Relaxed surfaces of Te3La4As2Rb (P63/mmc)

Miller indices refer to the conventional cell with roughly a = 4.5 Å, c = 39.4 Å. A slab's termination, or an adsorbate's site, needn't be the most stable one. Unless it was free, the lattice is the bulk crystal's, which may come from another functional.

A (0001) slab (8 As, 16 La, 4 Rb and 12 Te atoms), relaxed in r2SCAN:
40
Lattice="4.5184 0 0 0 7.8261 0 0 0 55.2388" pbc="T T F"
Rb 2.259 6.528 8.345
Te 2.259 1.349 10.479
Te 0 5.173 10.491
La 0 0.021 12.337
La 2.259 3.895 12.376
As 0 2.607 14.134
As 2.259 6.524 14.125
La 2.259 1.3 15.769
La 0 5.223 15.762
Te 2.259 3.914 17.781
Te 0 7.825 17.785
La 0 2.608 19.8
La 2.259 6.521 19.799
As 2.259 1.304 21.436
As 0 5.216 21.437
La 2.259 3.912 23.209
La 0 7.825 23.208
Te 0 2.607 25.076
Te 2.259 6.521 25.075
Rb 2.259 1.303 27.616
Rb 0 5.216 27.623
Te 0 2.608 30.164
Te 2.259 6.52 30.163
La 2.259 3.911 32.03
La 0 7.825 32.03
As 2.259 1.303 33.802
As 0 5.217 33.803
La 0 2.607 35.44
La 2.259 6.521 35.439
Te 0 0 37.458
Te 2.259 3.912 37.454
La 2.259 1.31 39.477
La 0 5.213 39.47
As 0 2.611 41.113
As 2.259 6.52 41.105
La 2.259 3.934 42.902
La 0 7.808 42.863
Te 2.259 1.26 44.748
Te 0 5.262 44.76
Rb 0 2.615 46.893

A (0001) slab with Rb beyond the crystal's formula (4 As, 8 La, 3 Rb and 6 Te atoms), relaxed in r2SCAN:
21
Lattice="4.5184 0 0 -2.2592 3.9131 0 0 0 55.2388" pbc="T T F"
Rb 2.259 1.304 8.16
Te 0 2.609 10.476
La 0 0 12.423
As 2.259 1.304 14.123
La 0 2.609 15.769
Te 0 0 17.788
La 2.259 1.304 19.797
As 0 2.609 21.438
La 0 0 23.211
Te 2.259 1.304 25.078
Rb 0 2.609 27.619
Te 2.259 1.304 30.161
La 0 0 32.028
As 0 2.609 33.801
La 2.259 1.304 35.442
Te 0 0 37.451
La 0 2.609 39.469
As 2.259 1.304 41.116
La 0 0 42.816
Te 0 2.609 44.763
Rb 2.259 1.304 47.079

A (0001) slab with As2La4Te3 beyond the crystal's formula (6 As, 12 La, 2 Rb and 9 Te atoms), relaxed in r2SCAN:
29
Lattice="4.5184 0 0 -2.2592 3.9131 0 0 0 69.8214" pbc="T T F"
Te 2.259 1.304 7.93
La 0 0 9.587
As 0 2.609 11.608
La 2.259 1.304 13.098
Te 0 0 15.216
La 0 2.609 17.261
As 2.259 1.304 18.883
La 0 0 20.668
Te 0 2.609 22.534
Rb 2.259 1.304 25.076
Te 0 2.609 27.615
La 0 0 29.484
As 2.259 1.304 31.256
La 0 2.609 32.895
Te 0 0 34.911
La 2.259 1.304 36.927
As 0 2.609 38.565
La 0 0 40.338
Te 2.259 1.304 42.207
Rb 0 2.609 44.745
Te 2.259 1.304 47.287
La 0 0 49.153
As 0 2.609 50.938
La 2.259 1.304 52.56
Te 0 0 54.605
La 0 2.609 56.724
As 2.259 1.304 58.214
La 0 0 60.234
Te 0 2.609 61.891
